Relaxed point defects in TiGe (Pnma)

Each is one defect in a periodic cell, named by the atoms that it adds and removes. Nearby atoms may have rearranged, and its site needn't be the most stable one. Unless it was free, the lattice is the bulk crystal's, which may come from another functional.

Sb in place of one Ti atom (Ge32SbTi31), relaxed in r2SCAN:
64
Lattice="0 0 10.2163 6.6886 -7.4644 -5.1082 6.6886 7.4644 5.1082" pbc="T T T"
Ti 8.83 -4.62 -1.855
Ge 6.988 -6.531 -1.74
Ge 7.023 -2.755 -1.69
Ge 3.681 -2.78 -0.779
Ge 10.382 -2.807 -0.787
Ti 5.48 -4.663 -0.709
Ti 7.907 -2.786 0.706
Ti 7.892 0.933 0.705
Ge 3.041 -0.933 0.836
Ge 9.72 -0.937 0.829
Ge 6.338 -4.602 1.667
Ge 6.382 -0.948 1.762
Ti 4.544 -2.809 1.895
Ti 4.606 0.933 1.863
Ti 11.217 0.933 1.871
Ge 6.916 -6.531 3.039
Ti 8.846 -4.692 3.255
Ti 2.141 -0.978 3.253
Ti 8.857 -0.949 3.251
Ti 8.857 2.815 3.251
Ge 7.039 -2.809 3.407
Ge 7.043 0.933 3.378
Ge 7.039 4.675 3.407
Ge 3.671 0.933 4.246
Ge 3.694 -2.791 4.321
Ge 10.369 -2.819 4.329
Ge 10.363 0.933 4.281
Ti 5.504 -4.668 4.425
Ti 5.507 -0.923 4.435
Ti 12.169 -0.935 4.399
Ti 5.507 2.789 4.435
Ti 1.154 0.933 5.725
Ti 7.904 -2.769 5.833
Ti 7.889 0.933 5.804
Ti 7.904 4.635 5.833
Ge 2.988 -0.899 5.922
Ge 9.712 -0.928 5.927
Ge 2.988 2.765 5.922
Ge 9.712 2.794 5.927
Ge 6.312 -4.551 6.913
Ge 6.361 -0.921 6.861
Ti 11.21 0.933 6.948
Ge 6.361 2.788 6.861
Ge 6.312 6.417 6.913
Ti 4.491 -2.731 7.012
Ti 4.55 0.933 6.959
Ti 4.491 4.597 7.012
Ti 2.158 -0.907 8.364
Ti 8.872 -0.941 8.353
Ti 8.872 2.807 8.353
Ge 7.06 0.933 8.487
Ge 7.023 4.621 8.526
Ge 3.753 0.933 9.374
Ge 10.371 0.933 9.397
Ti 12.192 -0.93 9.533
Ti 5.526 -0.914 9.56
Ti 5.526 2.78 9.56
Sb 0.896 0.933 10.583
Ti 7.907 4.653 10.922
Ge 9.72 2.803 11.045
Ge 3.041 2.8 11.053
Ge 6.338 6.468 11.883
Ge 6.382 2.814 11.979
Ti 4.544 4.676 12.111

Sb in place of one Ge atom (Ge31SbTi32), relaxed in r2SCAN:
64
Lattice="0 0 10.2163 6.6886 -7.4644 -5.1082 6.6886 7.4644 5.1082" pbc="T T T"
Ti 8.921 -4.584 -1.873
Sb 7.055 -6.529 -1.684
Ge 7.032 -2.788 -1.74
Ge 3.652 -2.773 -0.813
Ge 10.397 -2.773 -0.799
Ti 5.454 -4.585 -0.666
Ti 7.884 -2.785 0.685
Ti 1.178 0.935 0.678
Ti 7.876 0.935 0.685
Ge 3.007 -0.924 0.809
Ge 9.698 -0.926 0.824
Ge 6.357 -4.656 1.733
Ge 6.354 -0.929 1.739
Ti 4.527 -2.796 1.869
Ti 4.533 0.935 1.87
Ti 11.228 0.935 1.864
Ti 8.842 -4.673 3.232
Ti 2.233 -1.01 3.235
Ti 8.851 -0.929 3.246
Ti 8.851 2.799 3.245
Ge 7.02 -6.529 3.382
Ge 7.028 -2.795 3.366
Ge 7.029 0.935 3.37
Ge 7.028 4.666 3.366
Ge 3.708 -2.82 4.309
Ge 10.34 -2.821 4.295
Ge 3.698 0.935 4.298
Ge 10.377 0.935 4.296
Ti 5.498 -4.669 4.389
Ti 12.143 -1.009 4.443
Ti 5.511 -0.929 4.425
Ti 5.511 2.8 4.425
Ti 7.883 -2.781 5.79
Ti 7.879 0.935 5.793
Ti 7.883 4.652 5.79
Ge 3.025 -0.943 5.918
Ge 9.701 -0.927 5.928
Ti 1.253 0.935 5.922
Ge 3.025 2.813 5.918
Ge 9.7 2.797 5.928
Ge 6.322 -4.6 6.779
Ge 6.355 -0.925 6.849
Ge 6.355 2.795 6.849
Ge 6.322 6.471 6.78
Ti 4.521 -2.781 6.992
Ti 4.533 0.935 6.98
Ti 11.226 0.935 6.984
Ti 4.522 4.651 6.992
Ti 2.154 -0.921 8.34
Ti 8.854 -0.928 8.351
Ti 8.854 2.798 8.351
Ge 7.029 0.935 8.478
Ge 7.032 4.659 8.476
Ge 3.683 0.935 9.401
Ge 10.367 0.935 9.406
Ti 5.503 -0.928 9.53
Ti 12.187 -0.925 9.498
Ti 5.503 2.798 9.53
Ti 7.883 4.656 10.902
Ge 3.007 2.794 11.026
Ge 9.698 2.796 11.04
Ge 6.357 6.526 11.949
Ge 6.354 2.799 11.955
Ti 4.527 4.666 12.085

Ga in place of one Ti atom (GaGe32Ti31), relaxed in r2SCAN:
64
Lattice="0 0 10.2163 6.6886 -7.4644 -5.1082 6.6886 7.4644 5.1082" pbc="T T T"
Ti 8.834 -4.636 -1.866
Ge 7.011 -6.529 -1.712
Ge 7.026 -2.765 -1.714
Ge 3.688 -2.784 -0.782
Ge 10.378 -2.806 -0.801
Ti 5.503 -4.664 -0.718
Ti 7.896 -2.794 0.697
Ti 7.889 0.935 0.699
Ge 2.978 -0.887 0.806
Ge 9.716 -0.936 0.825
Ge 6.343 -4.635 1.702
Ge 6.375 -0.945 1.751
Ti 4.539 -2.795 1.879
Ti 4.594 0.934 1.867
Ti 11.234 0.934 1.86
Ti 2.146 -0.959 3.244
Ti 8.859 -0.945 3.249
Ti 8.859 2.815 3.249
Ge 6.978 -6.531 3.254
Ti 8.848 -4.678 3.261
Ge 7.035 -2.805 3.397
Ge 7.04 0.935 3.37
Ge 7.035 4.675 3.397
Ge 3.69 -2.789 4.308
Ge 10.376 -2.81 4.325
Ge 3.677 0.935 4.264
Ge 10.375 0.935 4.278
Ti 5.497 -4.662 4.427
Ti 5.508 -0.921 4.431
Ti 12.191 -0.93 4.388
Ti 5.508 2.791 4.431
Ti 7.906 -2.766 5.817
Ti 1.174 0.935 5.787
Ti 7.894 0.935 5.797
Ti 7.906 4.635 5.817
Ge 3.002 -0.914 5.93
Ge 9.724 -0.922 5.925
Ge 3.003 2.785 5.931
Ge 9.725 2.791 5.926
Ge 6.364 -4.607 6.866
Ge 6.363 -0.923 6.857
Ge 6.363 2.793 6.857
Ge 6.372 6.483 6.862
Ti 4.516 -2.763 7.001
Ti 4.55 0.935 6.958
Ti 11.233 0.935 6.972
Ti 4.519 4.636 7
Ti 8.867 -0.939 8.349
Ti 8.867 2.809 8.349
Ti 2.16 -0.918 8.367
Ge 7.054 0.935 8.484
Ge 7.025 4.635 8.501
Ge 3.73 0.933 9.365
Ge 10.37 0.935 9.404
Ti 12.185 -0.932 9.534
Ti 5.515 -0.917 9.553
Ti 5.514 2.785 9.553
Ga 0.934 0.949 10.742
Ti 7.896 4.663 10.913
Ge 2.983 2.758 11.023
Ge 9.716 2.805 11.042
Ge 6.343 6.505 11.916
Ge 6.375 2.815 11.968
Ti 4.54 4.666 12.096

Ga in place of one Ge atom (GaGe31Ti32), relaxed in r2SCAN:
64
Lattice="0 0 10.2163 6.6886 -7.4644 -5.1082 6.6886 7.4644 5.1082" pbc="T T T"
Ti 8.855 -4.651 -1.869
Ga 7.012 -6.531 -1.739
Ge 7.021 -2.8 -1.739
Ge 3.673 -2.796 -0.82
Ge 10.372 -2.796 -0.818
Ti 5.494 -4.647 -0.673
Ti 7.874 -2.804 0.683
Ti 1.195 0.933 0.66
Ti 7.876 0.933 0.683
Ge 3.01 -0.933 0.815
Ge 9.694 -0.937 0.813
Ge 6.354 -4.666 1.744
Ge 6.355 -0.933 1.736
Ti 4.531 -2.8 1.866
Ti 4.53 0.933 1.868
Ti 11.199 0.933 1.851
Ti 8.843 -4.668 3.238
Ti 2.166 -0.948 3.239
Ti 8.845 -0.929 3.24
Ti 8.845 2.795 3.24
Ge 7.016 -6.531 3.366
Ge 7.021 -2.798 3.371
Ge 7.02 0.933 3.37
Ge 7.021 4.664 3.371
Ge 3.683 -2.802 4.29
Ge 10.362 -2.802 4.289
Ge 3.66 0.933 4.287
Ge 10.39 0.933 4.282
Ti 5.506 -4.664 4.438
Ti 12.182 -0.951 4.435
Ti 5.498 -0.93 4.423
Ti 5.498 2.796 4.423
Ti 7.872 -2.804 5.795
Ti 1.193 0.933 5.804
Ti 7.874 0.933 5.792
Ti 7.872 4.67 5.795
Ge 3.015 -0.937 5.926
Ge 9.696 -0.932 5.919
Ge 3.015 2.803 5.926
Ge 9.696 2.798 5.919
Ge 6.356 -0.935 6.846
Ge 6.356 2.801 6.846
Ge 6.371 -4.695 6.876
Ge 6.371 6.561 6.876
Ti 4.539 -2.807 6.976
Ti 4.535 0.933 6.975
Ti 11.218 0.933 6.975
Ti 4.539 4.673 6.976
Ti 2.154 -0.93 8.346
Ti 8.844 -0.933 8.345
Ti 8.844 2.799 8.345
Ge 7.023 0.933 8.477
Ge 7.021 4.666 8.477
Ge 3.679 0.933 9.397
Ge 10.369 0.933 9.397
Ti 5.501 -0.932 9.529
Ti 12.194 -0.934 9.546
Ti 5.501 2.798 9.529
Ti 7.874 4.67 10.899
Ge 3.01 2.799 11.031
Ge 9.694 2.803 11.03
Ge 6.355 2.799 11.953
Ge 6.354 6.532 11.961
Ti 4.531 4.666 12.083

In in place of one Ti atom (Ge32InTi31), relaxed in r2SCAN:
64
Lattice="0 0 10.2163 6.6886 -7.4644 -5.1082 6.6886 7.4644 5.1082" pbc="T T T"
Ti 8.82 -4.663 -1.894
Ge 6.976 -6.531 -1.678
Ge 7.032 -2.774 -1.719
Ge 3.684 -2.803 -0.806
Ge 10.361 -2.816 -0.808
Ti 5.491 -4.659 -0.705
Ti 7.884 -2.804 0.693
Ti 7.877 0.933 0.695
Ge 3.085 -0.961 0.806
Ge 9.695 -0.945 0.82
Ge 6.346 -4.646 1.704
Ge 6.379 -0.952 1.753
Ti 4.554 -2.822 1.89
Ti 4.598 0.933 1.868
Ti 11.191 0.933 1.87
Ge 6.964 -6.531 3.238
Ti 8.862 -4.682 3.245
Ti 2.131 -0.936 3.214
Ti 8.848 -0.944 3.246
Ti 8.848 2.81 3.246
Ge 7.035 -2.814 3.395
Ge 7.034 0.933 3.372
Ge 7.035 4.68 3.395
Ge 3.672 -2.783 4.3
Ge 10.373 -2.795 4.302
Ge 3.679 0.933 4.256
Ge 10.364 0.933 4.289
Ti 5.482 -4.66 4.426
Ti 5.505 -0.93 4.424
Ti 12.18 -0.939 4.404
Ti 5.505 2.796 4.424
Ti 7.895 -2.799 5.814
Ti 1.169 0.933 5.789
Ti 7.885 0.933 5.797
Ti 7.895 4.665 5.814
Ge 2.99 -0.906 5.909
Ge 9.706 -0.928 5.926
Ge 2.99 2.772 5.909
Ge 9.706 2.794 5.926
Ge 6.276 -4.582 6.892
Ge 6.362 -0.929 6.85
Ti 4.55 0.933 6.939
Ge 6.362 2.795 6.85
Ge 6.276 6.448 6.892
Ti 4.486 -2.736 6.989
Ti 11.219 0.933 6.975
Ti 4.486 4.602 6.989
Ti 8.859 -0.937 8.35
Ti 8.859 2.804 8.35
Ti 2.174 -0.916 8.353
Ge 7.045 0.933 8.478
Ge 7.032 4.64 8.497
Ge 3.755 0.933 9.344
Ge 10.364 0.933 9.409
Ti 5.52 -0.931 9.546
Ti 12.17 -0.938 9.534
Ti 5.52 2.797 9.546
In 1.09 0.933 10.844
Ti 7.884 4.67 10.909
Ge 3.085 2.827 11.022
Ge 9.695 2.811 11.036
Ge 6.346 6.512 11.921
Ge 6.379 2.818 11.969
Ti 4.554 4.688 12.107

In in place of one Ge atom (Ge31InTi32), relaxed in r2SCAN:
64
Lattice="0 0 10.2163 6.6886 -7.4644 -5.1082 6.6886 7.4644 5.1082" pbc="T T T"
Ti 8.925 -4.565 -1.879
In 7.042 -6.529 -1.667
Ge 7.026 -2.786 -1.74
Ge 3.643 -2.768 -0.821
Ge 10.401 -2.77 -0.807
Ti 5.446 -4.561 -0.651
Ti 7.88 -2.796 0.681
Ti 7.877 0.935 0.68
Ge 3.009 -0.924 0.808
Ge 9.693 -0.933 0.819
Ge 6.357 -4.659 1.741
Ge 6.357 -0.93 1.735
Ti 11.195 0.935 1.833
Ti 4.527 -2.798 1.863
Ti 4.531 0.935 1.868
Ti 8.836 -4.678 3.23
Ti 2.236 -1.028 3.23
Ti 8.848 -0.922 3.245
Ti 8.849 2.793 3.245
Ge 7.005 -6.529 3.375
Ge 7.023 -2.794 3.368
Ge 7.021 0.935 3.368
Ge 7.023 4.665 3.368
Ge 3.713 -2.824 4.301
Ge 10.332 -2.825 4.287
Ge 3.657 0.935 4.287
Ge 10.415 0.935 4.277
Ti 5.507 -4.667 4.424
Ti 5.503 -0.923 4.423
Ti 5.503 2.794 4.423
Ti 12.135 -1.032 4.457
Ti 7.878 -2.79 5.793
Ti 7.877 0.935 5.789
Ti 7.878 4.661 5.793
Ge 3.035 -0.95 5.921
Ge 9.698 -0.925 5.919
Ti 1.265 0.935 5.938
Ge 3.036 2.82 5.921
Ge 9.698 2.795 5.918
Ge 6.361 -4.655 6.841
Ge 6.359 -0.929 6.846
Ge 6.359 2.799 6.847
Ge 6.361 6.525 6.842
Ti 4.539 -2.799 6.989
Ti 4.539 0.935 6.975
Ti 11.223 0.935 6.98
Ti 4.539 4.669 6.989
Ti 2.147 -0.916 8.338
Ti 8.85 -0.925 8.345
Ti 8.85 2.796 8.345
Ge 7.027 0.935 8.476
Ge 7.026 4.656 8.477
Ge 3.68 0.935 9.393
Ge 10.369 0.935 9.399
Ti 5.5 -0.924 9.527
Ti 12.196 -0.927 9.532
Ti 5.5 2.795 9.527
Ti 1.191 0.935 10.853
Ti 7.88 4.667 10.898
Ge 3.009 2.795 11.024
Ge 9.692 2.803 11.035
Ge 6.357 2.8 11.951
Ge 6.357 6.53 11.957
Ti 4.527 4.668 12.079

Bi in place of one Ti atom (BiGe32Ti31), relaxed in r2SCAN:
64
Lattice="0 0 10.2163 6.6886 -7.4644 -5.1082 6.6886 7.4644 5.1082" pbc="T T T"
Ti 8.824 -4.633 -1.868
Ge 6.961 -6.529 -1.689
Ge 7.033 -2.76 -1.697
Ge 3.686 -2.79 -0.792
Ge 10.373 -2.812 -0.795
Ti 5.477 -4.654 -0.696
Ti 7.903 -2.796 0.703
Ti 7.889 0.935 0.702
Ge 3.12 -0.978 0.838
Ge 9.709 -0.942 0.825
Ge 6.351 -4.624 1.676
Ge 6.394 -0.953 1.762
Ti 4.566 -2.832 1.904
Ti 4.625 0.935 1.862
Ti 11.195 0.935 1.881
Ge 6.928 -6.529 3.094
Ti 8.872 -4.682 3.231
Ti 2.136 -0.961 3.24
Ti 8.855 -0.947 3.251
Ti 8.855 2.817 3.251
Ge 7.045 -2.814 3.406
Ge 7.046 0.935 3.378
Ge 7.045 4.684 3.406
Ge 3.68 0.935 4.233
Ge 3.684 -2.782 4.313
Ge 10.375 -2.804 4.316
Ge 10.36 0.935 4.291
Ti 5.485 -4.653 4.418
Ti 5.511 -0.925 4.429
Ti 12.165 -0.94 4.412
Ti 5.511 2.795 4.429
Ti 1.161 0.935 5.748
Ti 7.902 -2.794 5.83
Ti 7.889 0.935 5.803
Ti 7.902 4.664 5.83
Ge 2.99 -0.888 5.9
Ge 9.705 -0.929 5.93
Ge 2.99 2.758 5.9
Ge 9.706 2.799 5.93
Ge 6.247 -4.532 6.923
Ge 6.368 -0.925 6.855
Ti 4.56 0.935 6.942
Ge 6.368 2.795 6.855
Ge 6.248 6.402 6.923
Ti 4.47 -2.706 7.005
Ti 11.21 0.935 6.954
Ti 4.47 4.577 7.005
Ti 2.183 -0.912 8.339
Ti 8.87 -0.935 8.354
Ti 8.87 2.806 8.354
Ge 7.059 0.935 8.482
Ge 7.033 4.631 8.52
Ge 3.774 0.935 9.354
Ge 10.374 0.935 9.405
Ti 12.173 -0.941 9.526
Ti 5.537 -0.92 9.555
Ti 5.537 2.791 9.555
Bi 1.019 0.937 10.73
Ti 7.903 4.667 10.919
Ge 9.709 2.812 11.042
Ge 3.12 2.848 11.054
Ge 6.351 6.494 11.892
Ge 6.394 2.823 11.978
Ti 4.566 4.703 12.12

Bi in place of one Ge atom (BiGe31Ti32), relaxed in r2SCAN:
64
Lattice="0 0 10.2163 6.6886 -7.4644 -5.1082 6.6886 7.4644 5.1082" pbc="T T T"
Ti 8.959 -4.547 -1.881
Ge 7.032 -2.79 -1.743
Bi 7.082 -6.528 -1.63
Ge 3.635 -2.761 -0.815
Ge 10.41 -2.762 -0.794
Ti 5.426 -4.55 -0.659
Ti 7.885 -2.784 0.683
Ti 1.176 0.935 0.669
Ti 7.873 0.935 0.682
Ge 3.005 -0.919 0.805
Ge 9.693 -0.925 0.825
Ge 6.356 -4.655 1.727
Ge 6.354 -0.93 1.736
Ti 4.523 -2.796 1.866
Ti 4.533 0.935 1.87
Ti 11.216 0.935 1.856
Ti 8.838 -4.679 3.228
Ti 2.269 -1.046 3.227
Ti 8.849 -0.928 3.247
Ti 8.849 2.798 3.247
Ge 7.014 -6.529 3.391
Ge 7.027 -2.796 3.363
Ge 7.027 0.935 3.368
Ge 7.027 4.667 3.363
Ge 3.721 -2.832 4.314
Ge 10.324 -2.833 4.294
Ge 3.703 0.935 4.298
Ge 10.382 0.935 4.295
Ti 5.496 -4.672 4.379
Ti 12.115 -1.043 4.449
Ti 5.514 -0.93 4.424
Ti 5.514 2.8 4.424
Ti 7.881 -2.782 5.79
Ti 7.878 0.935 5.792
Ti 7.881 4.652 5.79
Ge 3.035 -0.951 5.915
Ge 9.697 -0.927 5.927
Ge 3.036 2.821 5.915
Ge 9.696 2.797 5.927
Ti 1.293 0.935 5.993
Ge 6.309 -4.592 6.762
Ge 6.355 -0.926 6.849
Ge 6.355 2.796 6.849
Ge 6.309 6.463 6.763
Ti 4.52 -2.781 6.997
Ti 4.535 0.935 6.981
Ti 11.225 0.935 6.985
Ti 4.521 4.651 6.998
Ti 2.149 -0.915 8.336
Ti 8.853 -0.928 8.351
Ti 8.853 2.798 8.35
Ge 7.028 0.935 8.475
Ge 7.032 4.66 8.473
Ge 3.683 0.935 9.4
Ge 10.363 0.935 9.406
Ti 5.501 -0.927 9.527
Ti 12.185 -0.922 9.488
Ti 5.501 2.798 9.527
Ti 7.885 4.655 10.899
Ge 3.005 2.79 11.021
Ge 9.692 2.795 11.041
Ge 6.356 6.525 11.944
Ge 6.354 2.8 11.952
Ti 4.523 4.666 12.082

P in place of one Ti atom (Ge32PTi31), relaxed in r2SCAN:
64
Lattice="0 0 10.2163 6.6886 -7.4644 -5.1082 6.6886 7.4644 5.1082" pbc="T T T"
Ge 7.072 -6.529 -1.759
Ti 8.858 -4.604 -1.844
Ge 7.028 -2.737 -1.668
Ge 3.706 -2.775 -0.755
Ge 10.406 -2.783 -0.788
Ti 5.52 -4.678 -0.709
Ti 7.922 -2.779 0.721
Ti 7.882 0.935 0.693
Ge 2.89 -0.852 0.796
Ge 9.743 -0.915 0.833
Ge 6.36 -4.622 1.703
Ge 6.363 -0.934 1.753
Ti 11.28 0.935 1.847
Ti 4.535 -2.78 1.874
Ti 4.548 0.935 1.856
Ge 7.085 -6.529 3.184
Ti 8.883 -4.627 3.208
Ti 2.17 -0.989 3.264
Ti 8.867 -0.947 3.253
Ti 8.867 2.818 3.253
Ge 7.036 -2.807 3.407
Ge 7.046 0.935 3.367
Ge 7.036 4.678 3.407
Ge 3.717 -2.811 4.32
Ge 3.682 0.935 4.26
Ge 10.387 0.935 4.269
Ti 5.526 -4.719 4.434
Ge 10.395 -2.819 4.354
Ti 5.516 -0.922 4.428
Ti 12.209 -0.916 4.399
Ti 5.517 2.793 4.428
P 6.908 -6.529 5.51
Ti 1.184 0.935 5.744
Ti 7.925 -2.747 5.824
Ti 7.9 0.935 5.797
Ti 7.925 4.617 5.824
Ge 3.03 -0.917 5.914
Ge 9.743 -0.911 5.928
Ge 3.03 2.787 5.914
Ge 9.744 2.782 5.928
Ge 6.445 -4.573 6.918
Ge 6.368 -0.924 6.858
Ge 6.368 2.794 6.858
Ge 6.445 6.443 6.917
Ti 4.537 -2.78 7.018
Ti 4.556 0.935 6.984
Ti 11.263 0.935 6.967
Ti 4.537 4.65 7.018
Ti 2.195 -0.967 8.316
Ti 8.872 -0.94 8.342
Ti 8.872 2.811 8.342
Ge 7.051 0.935 8.478
Ge 7.028 4.608 8.549
Ge 3.647 0.935 9.392
Ge 10.329 0.935 9.364
Ti 12.215 -0.874 9.542
Ti 5.513 -0.887 9.554
Ti 5.513 2.757 9.554
Ti 7.922 4.649 10.937
Ge 2.89 2.722 11.012
Ge 9.743 2.785 11.05
Ge 6.36 6.492 11.92
Ge 6.363 2.805 11.97
Ti 4.535 4.651 12.09

P in place of one Ge atom (Ge31PTi32), relaxed in r2SCAN:
64
Lattice="0 0 10.2163 6.6886 -7.4644 -5.1082 6.6886 7.4644 5.1082" pbc="T T T"
Ti 8.786 -4.727 -1.861
P 7.029 -6.531 -1.753
Ge 7.026 -2.797 -1.74
Ge 3.706 -2.815 -0.811
Ge 10.348 -2.818 -0.822
Ti 5.552 -4.731 -0.717
Ti 7.875 -2.795 0.686
Ti 7.88 0.933 0.689
Ge 3.002 -0.936 0.825
Ge 9.71 -0.93 0.817
Ti 1.168 0.933 0.758
Ge 6.357 -4.67 1.732
Ge 6.353 -0.932 1.741
Ti 4.537 -2.8 1.87
Ti 4.531 0.933 1.871
Ti 11.265 0.933 1.897
Ti 8.852 -4.658 3.248
Ti 2.098 -0.871 3.248
Ti 8.85 -0.939 3.237
Ti 8.85 2.805 3.237
Ge 7.036 -6.531 3.387
Ge 7.027 -2.799 3.368
Ge 7.031 0.933 3.369
Ge 7.027 4.665 3.368
Ge 3.659 -2.781 4.286
Ge 10.394 -2.783 4.297
Ge 3.696 0.933 4.297
Ge 10.35 0.933 4.301
Ti 5.496 -4.659 4.412
Ti 5.503 -0.935 4.423
Ti 12.241 -0.867 4.391
Ti 5.503 2.801 4.423
Ti 1.151 0.933 5.722
Ti 7.877 -2.792 5.789
Ti 7.879 0.933 5.793
Ti 7.877 4.658 5.789
Ge 2.991 -0.921 5.925
Ge 9.702 -0.934 5.929
Ge 2.991 2.787 5.925
Ge 9.702 2.8 5.929
Ge 6.339 -4.634 6.831
Ge 6.35 -0.927 6.847
Ge 6.35 2.793 6.847
Ge 6.339 6.5 6.831
Ti 4.522 -2.785 6.97
Ti 4.524 0.933 6.981
Ti 11.223 0.933 6.977
Ti 4.522 4.651 6.97
Ti 8.849 -0.934 8.35
Ti 8.849 2.8 8.35
Ti 2.164 -0.941 8.356
Ge 7.026 0.933 8.481
Ge 7.026 4.664 8.476
Ge 3.678 0.933 9.412
Ge 10.371 0.933 9.404
Ti 5.504 -0.934 9.536
Ti 12.185 -0.939 9.521
Ti 5.504 2.8 9.536
Ti 7.875 4.661 10.902
Ge 3.002 2.802 11.042
Ge 9.71 2.796 11.034
Ge 6.357 6.536 11.949
Ge 6.353 2.798 11.958
Ti 4.537 4.666 12.086

Al in place of one Ti atom (AlGe32Ti31), relaxed in r2SCAN:
64
Lattice="0 0 10.2163 6.6886 -7.4644 -5.1082 6.6886 7.4644 5.1082" pbc="T T T"
Ti 8.835 -4.66 -1.882
Ge 7.008 -6.53 -1.702
Ge 7.029 -2.783 -1.728
Ge 3.685 -2.795 -0.805
Ge 10.372 -2.805 -0.813
Ti 5.504 -4.662 -0.703
Ti 7.884 -2.796 0.69
Ti 7.882 0.935 0.693
Ge 2.999 -0.914 0.8
Ge 9.706 -0.937 0.819
Ge 6.35 -4.651 1.727
Ge 6.368 -0.939 1.746
Ti 4.537 -2.794 1.873
Ti 4.564 0.934 1.871
Ti 11.218 0.933 1.866
Ti 2.147 -0.935 3.228
Ti 8.853 -0.938 3.244
Ti 8.853 2.808 3.244
Ge 7.012 -6.53 3.345
Ti 8.851 -4.675 3.254
Ge 7.031 -2.802 3.385
Ge 7.032 0.935 3.372
Ge 7.031 4.673 3.386
Ge 3.684 -2.79 4.298
Ge 10.374 -2.798 4.302
Ge 3.678 0.935 4.279
Ge 10.374 0.935 4.286
Ti 5.502 -4.667 4.432
Ti 5.505 -0.927 4.427
Ti 12.193 -0.934 4.404
Ti 5.504 2.797 4.426
Ti 7.892 -2.776 5.805
Ti 1.177 0.935 5.806
Ti 7.887 0.936 5.798
Ti 7.893 4.646 5.807
Ge 3.002 -0.922 5.925
Ge 9.717 -0.924 5.925
Ge 3.003 2.793 5.925
Ge 9.718 2.794 5.926
Ge 6.354 -4.64 6.855
Ge 6.359 -0.927 6.853
Ge 6.359 2.797 6.852
Ge 6.363 6.515 6.85
Ti 4.522 -2.777 6.986
Ti 4.544 0.935 6.958
Ti 11.232 0.935 6.981
Ti 4.525 4.649 6.985
Ti 8.857 -0.936 8.348
Ti 8.858 2.807 8.349
Ti 2.161 -0.919 8.362
Ge 7.04 0.935 8.482
Ge 7.028 4.652 8.487
Ge 3.726 0.932 9.365
Ge 10.368 0.935 9.406
Ti 5.51 -0.931 9.544
Ti 12.19 -0.928 9.538
Ti 5.507 2.798 9.545
Al 1.104 0.95 10.852
Ti 7.884 4.666 10.906
Ge 3.007 2.787 11.016
Ge 9.706 2.806 11.036
Ge 6.35 6.521 11.942
Ge 6.368 2.809 11.963
Ti 4.539 4.665 12.089

Al in place of one Ge atom (AlGe31Ti32), relaxed in r2SCAN:
64
Lattice="0 0 10.2163 6.6886 -7.4644 -5.1082 6.6886 7.4644 5.1082" pbc="T T T"
Ti 8.856 -4.639 -1.867
Al 6.991 -6.531 -1.766
Ge 7.021 -2.792 -1.739
Ge 3.671 -2.794 -0.821
Ge 10.373 -2.794 -0.818
Ti 5.495 -4.631 -0.665
Ti 7.873 -2.801 0.684
Ti 1.196 0.933 0.657
Ti 7.879 0.933 0.683
Ge 3.009 -0.935 0.814
Ge 9.695 -0.938 0.814
Ge 6.354 -0.931 1.737
Ge 6.355 -4.663 1.75
Ti 11.201 0.933 1.843
Ti 4.53 -2.8 1.867
Ti 4.528 0.933 1.867
Ti 8.84 -4.668 3.237
Ti 2.167 -0.96 3.241
Ti 8.848 -0.925 3.241
Ti 8.848 2.791 3.241
Ge 7.012 -6.531 3.368
Ge 7.021 -2.793 3.372
Ge 7.019 0.933 3.37
Ge 7.021 4.659 3.372
Ge 3.684 -2.805 4.29
Ge 10.359 -2.804 4.287
Ge 3.644 0.933 4.283
Ge 10.409 0.933 4.276
Ti 5.507 -4.66 4.441
Ti 12.184 -0.968 4.443
Ti 5.493 -0.925 4.423
Ti 5.493 2.791 4.423
Ti 7.874 -2.798 5.793
Ti 1.19 0.933 5.807
Ti 7.874 0.933 5.791
Ti 7.874 4.664 5.793
Ge 3.015 -0.939 5.926
Ge 9.699 -0.928 5.917
Ge 3.015 2.805 5.926
Ge 9.699 2.794 5.917
Ge 6.356 -0.932 6.846
Ge 6.356 2.799 6.846
Ge 6.377 -4.693 6.882
Ge 6.377 6.559 6.882
Ti 4.54 -2.804 6.975
Ti 4.533 0.933 6.972
Ti 11.222 0.933 6.975
Ti 4.54 4.67 6.975
Ti 2.152 -0.931 8.346
Ti 8.846 -0.93 8.344
Ti 8.846 2.796 8.344
Ge 7.024 0.933 8.478
Ge 7.021 4.658 8.477
Ge 3.678 0.933 9.394
Ge 10.373 0.933 9.397
Ti 5.5 -0.93 9.529
Ti 12.196 -0.939 9.549
Ti 5.5 2.796 9.529
Ti 7.873 4.667 10.9
Ge 3.009 2.801 11.03
Ge 9.695 2.804 11.03
Ge 6.354 2.797 11.953
Ge 6.355 6.529 11.967
Ti 4.53 4.666 12.083
